Relaxed structures: amorphous Fe59Co30B11

A learned potential made each cell by melting and quenching, and DFT then relaxed it at 0 K.

A cell of the glass, with its volume free (B11Co29Fe58), relaxed in r2SCAN:
98
Lattice="10.2554 0 0 0 10.2554 0 0 0 10.2554" pbc="T T T"
Fe 2.192 2.715 0.45
Co 0.572 4.567 0.373
Fe 6.62 5.821 0.392
Fe 9.05 6.14 0.363
B 2.671 4.857 0.463
Co 4.216 6.234 0.474
Co 5.688 1.5 0.561
Fe 5.375 9.061 0.592
Fe 9.449 10.191 0.667
Fe 7.979 2.096 0.758
Fe 3.412 0.597 0.873
B 6.602 3.681 1.041
Fe 1.877 6.755 0.987
Fe 4.405 3.475 1.081
Co 7.449 8.071 1.053
Co 1.558 9.157 1.066
Fe 9.838 7.942 1.63
Co 1.048 1.101 1.689
B 5.628 7.109 1.843
Fe 7.027 0.15 1.916
Fe 3.691 8.433 1.933
Fe 8.377 4.286 2.03
Fe 0.359 3.213 2.388
Fe 2.716 4.706 2.475
Fe 5.724 5.015 2.487
Fe 0.271 5.752 2.559
Fe 9.011 1.282 2.825
Fe 4.773 0.562 2.878
Fe 6.607 2.496 2.86
Fe 7.842 6.61 2.99
B 4.596 3.415 3.086
Fe 1.668 7.795 3.137
Co 2.522 10.103 3.131
Co 2.94 2.305 3.161
Co 4.032 6.567 3.216
Co 5.967 8.585 3.23
Co 8.374 9.099 3.206
Co 0.262 9.682 3.184
Fe 1.033 1.454 4.318
Co 1.512 4.044 4.35
Fe 7.185 4.439 4.365
Co 9.523 4.945 4.419
Co 9.902 7.453 4.363
Fe 6.733 0.406 4.5
Co 8.992 2.718 4.589
Fe 3.718 8.436 4.637
Co 5.084 2.353 4.72
Fe 4.182 4.584 4.737
Fe 5.904 6.671 4.669
Fe 2.183 6.239 4.755
Fe 3.401 0.459 5.173
Fe 9.384 0.221 5.307
Fe 7.65 8.445 5.267
Co 1.431 9.098 5.308
Fe 2.871 2.602 5.782
Fe 7.141 2.394 6.001
Fe 8.175 6.327 5.965
Co 0.546 3.11 6.143
Co 5.57 8.84 6.219
Co 6.052 4.893 6.319
Fe 0.442 5.65 6.36
Co 4.162 6.818 6.388
Fe 5.194 0.87 6.653
Fe 9.822 8.231 6.66
Co 1.125 0.825 6.782
Fe 8.702 4.205 6.76
Fe 2.741 4.787 6.788
Co 7.678 0.019 6.876
B 6.25 6.879 6.914
Fe 1.978 7.387 7.057
Fe 4.829 3.152 7.288
Fe 3.281 9.44 7.258
Fe 9.212 2.001 7.486
B 1.193 9.219 7.645
B 6.953 3.694 7.756
Co 2.897 1.859 8.031
Fe 7.77 8.05 7.995
B 6.139 9.766 7.995
Fe 0.718 3.813 8.32
Fe 4.843 5.651 8.331
Co 7.265 5.689 8.325
Co 9.668 6.083 8.327
Fe 9.617 9.973 8.394
Fe 6.718 1.691 8.477
Fe 5.397 7.965 8.625
Fe 4.5 0.279 9.005
Fe 1.986 5.972 8.968
Fe 3.35 4.024 9.07
Fe 1.662 0.219 9.346
B 8.596 1.268 9.295
Fe 0.524 8.013 9.32
Fe 8.514 3.885 9.43
B 4.334 2.297 9.512
Co 5.903 3.75 9.459
Fe 3.162 8.28 9.518
Fe 7.294 9.916 9.663
Co 0.107 2.03 9.813
B 8.845 8.372 9.871

A cell of the glass, with its volume free (B11Co31Fe60), relaxed in r2SCAN:
102
Lattice="10.4016 0 0 0 10.4016 0 0 0 10.4016" pbc="T T T"
Fe 9.774 2.111 0.09
Fe 2.294 4.402 0.068
Co 10.041 4.73 0.31
Fe 4.702 0.92 0.377
Co 4.886 8.65 0.627
Fe 6.867 2.26 0.749
Fe 7.77 8.163 0.896
Fe 3.8 6.478 1.012
Co 7.825 5.461 1.052
Fe 8.686 0.419 1.308
Fe 3.061 2.476 1.366
Fe 5.166 4.349 1.366
Co 1.237 6.229 1.393
B 9.563 6.547 1.415
Fe 10.164 8.612 1.476
Fe 1.279 0.683 1.643
Fe 2.226 8.6 1.642
Fe 8.644 3.285 1.943
Fe 0.948 3.406 1.987
B 2.78 4.802 2.027
Fe 6.175 10.004 2.15
Fe 6.1 6.859 2.16
Fe 3.62 0.157 2.322
Co 5.169 2.039 2.595
B 6.714 3.292 2.781
Co 9.788 5.102 2.772
B 2.662 6.897 2.854
Co 9.833 1.594 3.031
Fe 8.593 7.145 3.124
Fe 4.374 8.16 3.051
Fe 4.286 5.562 3.306
Fe 8.35 9.704 3.343
Co 7.416 1.446 3.48
Co 3.104 3.37 3.519
Co 0.746 7.427 3.548
Co 0.275 9.778 3.484
Fe 7.18 5.207 3.603
Fe 1.618 5.261 3.801
Fe 1.721 1.438 4.048
Fe 2.524 9.31 4.041
Co 6.712 8.158 4.099
B 3.913 1.655 4.187
Fe 5.469 0.282 4.305
Co 8.402 3.356 4.348
Co 0.402 3.295 4.48
Fe 5.489 3.51 4.572
B 3.33 4.723 4.971
Fe 9.573 5.506 5.026
Fe 2.999 6.922 5.035
Co 9.436 8.3 5.007
Fe 5.533 6.389 5.14
Co 4.669 8.814 5.333
Fe 9.728 0.823 5.502
B 0.911 6.679 5.468
Fe 7.424 9.889 5.57
Co 3.054 0.467 5.72
Fe 3.435 2.834 5.958
Fe 7.828 6.952 6.025
Fe 1.173 8.715 5.957
Fe 7.299 1.981 6.128
Fe 1.438 4.743 6.242
Fe 7.161 4.52 6.25
Fe 9.463 3.376 6.502
Fe 5.255 0.68 6.637
Co 1.226 2.258 6.678
Co 4.087 5.167 6.679
B 4.391 7.21 6.762
Fe 10.045 6.576 7.148
Fe 6.128 8.419 7.126
Fe 9.269 9.145 7.117
Fe 3.3 9.062 7.245
Co 5.355 3.361 7.438
Fe 2.354 6.706 7.36
Fe 1.396 0.172 7.628
Co 6.083 5.99 7.714
Fe 7.424 0.088 7.905
Fe 9.729 1.215 8.095
Co 3.526 1.392 8.086
Co 2.61 3.763 8.091
Co 8.025 2.809 8.42
Fe 0.786 8.407 8.387
Fe 7.962 7.621 8.524
Fe 8.415 5.227 8.563
Fe 0.147 3.585 8.663
Fe 5.043 9.904 8.742
Co 6.02 1.699 8.848
Fe 4.415 7.599 8.87
Co 1.058 5.697 8.976
Fe 4.138 5.257 9.17
B 6.328 8.478 9.484
B 8.115 1.14 9.643
Fe 1.741 1.825 9.578
Co 6.362 4.157 9.575
Fe 8.987 9.575 9.569
Co 4.226 2.99 9.745
Fe 2.919 9.86 9.818
Fe 9.842 7.114 9.922
Co 2.302 7.522 9.89
Fe 6.172 6.479 10.111
Co 0.664 10.029 10.142
B 8.325 3.769 10.231
Co 6.754 10.241 10.336

A cell of the glass, with its volume free (B11Co29Fe58), relaxed in r2SCAN:
98
Lattice="10.242 0 0 0 10.242 0 0 0 10.242" pbc="T T T"
Co 5.944 0.999 0.116
Fe 10.031 1.044 0.153
Fe 6.113 5.696 0.443
Fe 4.757 3.102 0.551
B 1.618 9.24 0.603
Co 3.644 9.408 0.552
Co 1.192 4.755 0.825
Fe 6.005 8.769 0.931
Fe 8.239 7.531 0.992
Co 8.222 9.999 1.05
Fe 2.048 0.939 1.148
Co 8.196 2.289 1.229
Fe 8.758 4.964 1.298
Fe 4.295 7.23 1.489
Co 0.36 2.729 1.805
Co 0.36 7.119 2.079
Co 0.219 9.681 2.066
Fe 2.691 3.213 2.172
Co 6.841 4.055 2.223
Co 2.57 5.958 2.171
Co 4.653 4.977 2.27
Fe 6.547 0.839 2.438
Fe 4.058 0.875 2.365
Fe 6.447 6.792 2.541
Fe 2.429 8.676 2.505
B 7.109 8.902 2.628
Co 9.129 1.119 3.075
Fe 0.595 4.922 3.078
Fe 5.082 9.073 3.226
Co 9.017 3.538 3.301
Fe 8.939 8.46 3.308
Co 1.49 0.818 3.44
Fe 5.04 2.917 3.377
Co 8.366 5.97 3.587
Fe 4.222 6.965 3.998
Co 7.177 2.373 4.147
Co 3.267 4.622 4.181
B 10.093 6.849 4.199
Co 6.034 5.06 4.288
Fe 1.895 6.636 4.271
Co 7.409 9.948 4.394
Fe 3.194 1.99 4.52
Fe 1.016 2.943 4.49
Fe 0.831 8.741 4.518
Fe 3.137 9.727 4.636
B 7.938 4.356 4.779
Fe 6.633 7.61 4.779
Fe 5.282 0.816 4.907
Fe 9.567 0.286 5.199
Fe 9.925 5.08 5.304
Fe 9.182 2.693 5.608
Fe 8.872 7.78 5.731
Fe 4.403 3.527 5.936
B 0.611 6.972 5.985
Fe 4.704 8.661 6.018
Fe 1.514 0.767 6.078
Fe 4.873 5.979 6.135
B 6.518 9.489 6.06
Co 6.592 3.655 6.154
Fe 2.576 7.759 6.198
B 2.451 2.816 6.349
Fe 2.067 5.201 6.311
Fe 7.573 5.762 6.34
Fe 7.28 1.453 6.463
Co 3.773 1.195 6.822
Fe 0.344 9.08 7.083
Fe 8.229 9.716 7.126
Fe 0.7 3.407 7.225
Fe 6.466 7.687 7.371
Fe 9.828 5.577 7.57
Co 5.733 0.099 7.716
Fe 9.936 1.371 7.717
Fe 8.199 3.551 7.774
B 2.052 1.851 7.875
Co 3.523 6.383 7.981
Co 1.197 7.247 8.103
Fe 3.439 9.04 8.087
Co 5.684 2.51 8.173
Fe 3.462 3.582 8.158
Fe 5.714 4.937 8.275
Fe 8.78 7.664 8.34
Fe 1.64 5.032 8.839
B 9.376 9.902 8.844
Fe 1.517 0.007 8.943
Fe 7.893 1.379 9.041
Co 8.011 5.553 9.153
Fe 3.77 1.165 9.25
Fe 7.247 9.243 9.281
Fe 4.92 7.499 9.384
B 5.071 9.624 9.431
B 6.969 7.236 9.483
Fe 9.702 3.567 9.658
Fe 1.845 2.707 9.786
Co 6.97 3.49 9.956
Fe 10.125 6.28 9.965
Co 10.171 8.628 10.113
Co 3.635 5.181 10.21
Fe 2.267 7.312 10.213

A cell of the glass, with its volume free (B11Co31Fe60), relaxed in r2SCAN:
102
Lattice="10.4074 0 0 0 10.4074 0 0 0 10.4074" pbc="T T T"
Fe 6.619 6.813 0.028
Fe 0.18 1.618 0.165
Co 0.752 3.933 0.309
Co 4.868 8.741 0.294
Fe 4.991 4.84 0.366
Co 6.523 0.45 0.803
Fe 8.328 2.332 0.804
Co 2.516 8.099 0.869
Fe 4.24 0.737 1.13
Fe 5.954 2.756 1.099
Fe 8.995 9.938 1.105
Fe 1.803 0.195 1.173
Fe 3.254 2.928 1.299
Fe 0.21 7.843 1.314
Fe 2.701 5.292 1.45
Fe 7.289 4.922 1.671
Fe 4.632 6.875 1.811
B 1.302 2.197 1.95
Fe 0.032 5.511 1.877
Fe 8.445 7.136 1.974
Fe 6.644 8.752 1.99
B 1.434 3.841 2.397
Fe 10.338 0.843 2.637
Fe 9.691 3.229 2.625
Fe 3.841 9.186 2.639
Fe 5.053 4.564 2.8
Co 1.24 9.188 2.848
B 5.611 0.047 2.922
Fe 7.677 0.742 2.888
Fe 2.283 6.948 3.01
Fe 4.942 2.029 3.196
Co 7.252 3.047 3.204
Fe 2.659 0.887 3.308
Fe 9.285 9.15 3.401
Fe 6.4 6.723 3.503
Fe 8.676 5.297 3.74
Co 0.076 7.036 3.741
Fe 3.067 4.054 3.886
Fe 0.632 4.739 4.135
B 6.702 4.778 4.074
Co 4.279 7.451 4.229
Fe 1.167 2.427 4.333
Fe 6.554 9.178 4.417
Fe 9.122 1.733 4.606
Fe 8.297 7.447 4.696
Co 0.563 0.066 4.819
Fe 2.294 8.734 4.848
Co 4.466 10.193 4.815
Co 6.518 1.238 4.938
Co 5.573 3.515 5.155
B 2.481 0.349 5.342
Fe 3.694 2.094 5.434
Fe 8.084 3.682 5.428
Co 2.022 6.338 5.366
Fe 8.481 10.072 5.492
Fe 4.393 5.468 5.68
Co 10.397 8.175 5.757
Co 9.91 5.65 5.959
Fe 7.063 5.744 5.96
Co 5.815 7.674 6.093
Fe 1.956 4.12 6.216
B 10.001 0.728 6.402
B 7.672 8.426 6.386
Co 3.594 7.869 6.526
Fe 10.111 3.05 6.603
Fe 1.734 1.647 6.736
B 8.858 7.179 6.742
B 1.594 7.629 6.918
Fe 3.66 10.208 7.034
Fe 5.463 1.577 7.073
Co 8.191 1.576 7.077
Fe 1.259 9.677 7.106
Co 6.52 9.893 7.195
Co 3.951 3.681 7.322
Fe 6.583 3.613 7.422
Fe 8.51 5.176 7.81
Fe 2.789 6.05 7.794
Fe 9.137 9.335 7.759
B 3.535 1.734 7.889
Co 10.384 7.205 8.134
Co 5.503 5.626 8.16
Fe 7.386 7.318 8.17
Co 0.046 1.063 8.272
Fe 0.548 4.869 8.259
Fe 5.037 8.133 8.382
Co 1.617 2.838 8.734
Co 2.561 8.426 8.753
Fe 9.2 3.064 8.977
Fe 4.753 0.218 9.149
Co 2.331 0.628 9.105
Co 6.8 1.781 9.163
Fe 4.662 2.798 9.41
Co 8.633 0.474 9.484
Co 2.933 4.514 9.525
Fe 6.935 9.315 9.558
Fe 7.094 4.236 9.72
Fe 0.551 9.414 9.723
Co 3.882 6.66 9.901
Fe 1.327 6.443 10.033
Co 8.852 8.109 10.068
Fe 9.222 5.626 10.184
B 3.162 9.729 10.31
